Relaxed surfaces of GdCu3Mn4O12 (Im-3)

Miller indices refer to the conventional cell with roughly a = 7.3 Å. A slab's termination, or an adsorbate's site, needn't be the most stable one. Unless it was free, the lattice is the bulk crystal's, which may come from another functional.

A (110) slab (6 Cu, 2 Gd, 8 Mn and 24 O atoms, net moment 7.9 μB), relaxed in r2SCAN with the first 20 atoms held:
40
Lattice="6.276 0 0 -2.092 5.917 0 0 0 25.012" pbc="T T F"
O 1.719 0.636 6.494
O 4.157 4.084 6.494
O 4.108 1.533 6.803
Cu -2.002 5.853 7.281
Mn 3.121 0.05 7.416
Gd 2.23 2.861 7.425
Mn 5.178 2.958 7.416
O 0.245 4.265 7.799
O 0.169 1.686 8.231
O 2.651 5.196 8.231
O 2.607 0.998 8.963
O 4.112 3.127 8.963
O 1.588 3.315 9.808
Mn 1.046 1.479 9.919
Cu 4.184 1.479 9.919
Cu 0 4.438 9.919
Mn 3.138 4.438 9.919
O -1.588 5.561 10.03
O -0.504 1.945 10.948
O 2.183 5.743 10.948
O 1.999 1.238 11.559
O 3.683 3.619 11.559
O -0.106 4.513 11.861
Cu 2.083 2.965 12.422
Mn -1.033 2.951 12.473
Mn 1.058 5.907 12.473
Gd -2.081 5.91 12.551
O 4.308 1.392 13.1
O 0.504 2.32 13.323
O 2.165 4.668 13.323
O 2.01 0.153 14.047
O 4.71 3.971 14.047
Cu 0.004 4.435 15.01
O 5.826 0.318 15.088
Cu 4.271 1.418 15.11
Mn 1.054 1.62 15.08
Mn 3.008 4.383 15.08
O 2.732 2.506 15.376
O -0.02 2.822 15.877
O 1.517 4.995 15.877

A (110) slab (6 Cu, 2 Gd, 8 Mn and 24 O atoms, net moment 7.9 μB), relaxed in r2SCAN with the first 20 atoms held:
40
Lattice="6.276 0 0 -2.092 5.917 0 0 0 25.012" pbc="T T F"
O -0.032 2.825 6.637
O 1.51 5.005 6.637
O 2.713 2.519 7.147
O 5.81 0.33 7.416
Cu 4.255 1.429 7.402
Mn 1.032 1.626 7.44
Mn 2.995 4.402 7.44
Cu -0.009 4.444 7.502
O 1.997 0.159 8.468
O 4.7 3.981 8.468
O 0.493 2.31 9.179
O 2.17 4.682 9.179
O 4.275 1.415 9.414
Gd 0 0 10.03
Mn 3.138 0 10.03
Mn -1.046 2.959 10.03
Cu 2.092 2.959 10.03
O -0.091 4.502 10.647
O 2.001 1.242 10.948
O 3.68 3.616 10.948
O -0.506 1.947 11.558
O 2.18 5.745 11.558
Cu 4.18 1.482 12.519
O -1.568 5.547 12.489
Mn 1.031 1.472 12.595
Cu 0.027 4.418 12.642
Mn 3.14 4.455 12.595
O 1.604 3.304 12.715
O 2.615 0.993 13.53
O 4.119 3.12 13.53
O 0.172 1.68 14.281
O 2.658 5.195 14.281
O 0.253 4.259 14.715
Mn 3.129 0.051 15.083
Gd 2.24 2.854 15.078
Mn 5.178 2.95 15.083
Cu -1.995 5.848 15.231
O 4.114 1.529 15.702
O 1.728 0.633 16.009
O 4.163 4.077 16.009

A (110) slab with H added as an adsorbate (6 Cu, 2 Gd, 1 H, 8 Mn and 24 O atoms, net moment 7 μB), relaxed in r2SCAN with the first 20 atoms held:
41
Lattice="6.276 0 0 -2.092 5.917 0 0 0 25.012" pbc="T T F"
O 1.719 0.636 6.494
O 4.157 4.084 6.494
O 4.108 1.533 6.803
Cu -2.002 5.853 7.281
Mn 3.121 0.05 7.416
Gd 2.23 2.861 7.425
Mn 5.178 2.958 7.416
O 0.245 4.265 7.799
O 0.169 1.686 8.231
O 2.651 5.196 8.231
O 2.607 0.998 8.963
O 4.112 3.127 8.963
O 1.588 3.315 9.808
Mn 1.046 1.479 9.919
Cu 4.184 1.479 9.919
Cu 0 4.438 9.919
Mn 3.138 4.438 9.919
O -1.588 5.561 10.03
O -0.504 1.945 10.948
O 2.183 5.743 10.948
O 1.996 1.248 11.555
O 3.669 3.622 11.554
O -0.111 4.513 11.858
Cu 2.068 2.977 12.426
Mn -1.033 2.95 12.461
Mn 1.056 5.907 12.498
Gd -2.079 5.913 12.553
O 4.32 1.382 13.105
O 0.496 2.332 13.325
O 2.131 4.67 13.361
O 2.055 0.166 14.041
O 4.698 3.956 13.997
O 5.88 0.265 15.047
Cu 0.017 4.365 15.023
Cu 4.467 1.541 15.114
Mn 1.128 1.572 15.071
Mn 3.144 4.338 15.074
O 2.838 2.511 15.414
O -0.021 2.673 15.925
O 1.599 4.852 16.108
H 1.489 4.227 16.838

A (110) slab (6 Cu, 2 Gd, 8 Mn and 24 O atoms, net moment 6 μB), relaxed in r2SCAN with the first 20 atoms held:
40
Lattice="6.276 0 0 -2.092 5.917 0 0 0 25.012" pbc="T T F"
O 1.719 0.636 6.494
O 4.157 4.084 6.494
O 4.108 1.533 6.803
Cu -2.002 5.853 7.281
Mn 3.121 0.05 7.416
Gd 2.23 2.861 7.425
Mn 5.178 2.958 7.416
O 0.245 4.265 7.799
O 0.169 1.686 8.231
O 2.651 5.196 8.231
O 2.607 0.998 8.963
O 4.112 3.127 8.963
O 1.588 3.315 9.808
Mn 1.046 1.479 9.919
Cu 4.184 1.479 9.919
Cu 0 4.438 9.919
Mn 3.138 4.438 9.919
O -1.588 5.561 10.03
O -0.504 1.945 10.948
O 2.183 5.743 10.948
O 3.672 3.611 11.547
O 2.011 1.235 11.568
O -0.093 4.515 11.864
Cu 2.08 2.957 12.423
Gd 0.015 0.001 12.545
Mn 3.129 0.03 12.504
Mn -1.045 2.978 12.476
O 4.304 1.388 13.101
O 0.5 2.331 13.318
O 2.188 4.657 13.341
O 2.023 0.186 14.017
O 4.668 3.964 13.978
O 5.823 0.279 15.028
Cu -0.039 4.398 15.048
Mn 2.917 4.417 14.999
Mn 1.066 1.609 15.058
Cu 4.427 1.599 15.117
O 2.748 2.591 15.316
O -0.112 2.672 15.881
O 1.569 4.952 15.891

A (110) slab with Cl added as an adsorbate (1 Cl, 6 Cu, 2 Gd, 8 Mn and 24 O atoms, net moment 6.8 μB), relaxed in r2SCAN with the first 20 atoms held:
41
Lattice="6.276 0 0 -2.092 5.917 0 0 0 25.012" pbc="T T F"
O -0.032 2.825 6.637
O 1.51 5.005 6.637
O 2.713 2.519 7.147
O 5.81 0.33 7.416
Cu 4.255 1.429 7.402
Mn 1.032 1.626 7.44
Mn 2.995 4.402 7.44
Cu -0.009 4.444 7.502
O 1.997 0.159 8.468
O 4.7 3.981 8.468
O 0.493 2.31 9.179
O 2.17 4.682 9.179
O 4.275 1.415 9.414
Gd 0 0 10.03
Mn 3.138 0 10.03
Mn -1.046 2.959 10.03
Cu 2.092 2.959 10.03
O -0.091 4.502 10.647
O 2.001 1.242 10.948
O 3.68 3.616 10.948
O -0.504 1.939 11.572
O 2.179 5.738 11.565
Cu 4.177 1.456 12.546
O -1.593 5.563 12.467
Mn 1.039 1.477 12.608
Cu 0.02 4.444 12.598
Mn 3.117 4.472 12.593
O 1.597 3.312 12.701
O 2.599 0.97 13.547
O 4.089 3.112 13.511
O 0.125 1.716 14.243
O 2.629 5.224 14.241
O 0.132 4.326 14.54
Mn 5.116 3 14.986
Mn 3.054 0.051 15.16
Gd 2.18 2.933 15.178
Cu -2.054 5.902 15.194
O 4.059 1.584 15.656
O 4.214 4.121 15.94
O 1.635 0.718 15.962
Cl 1.469 4.753 17.087
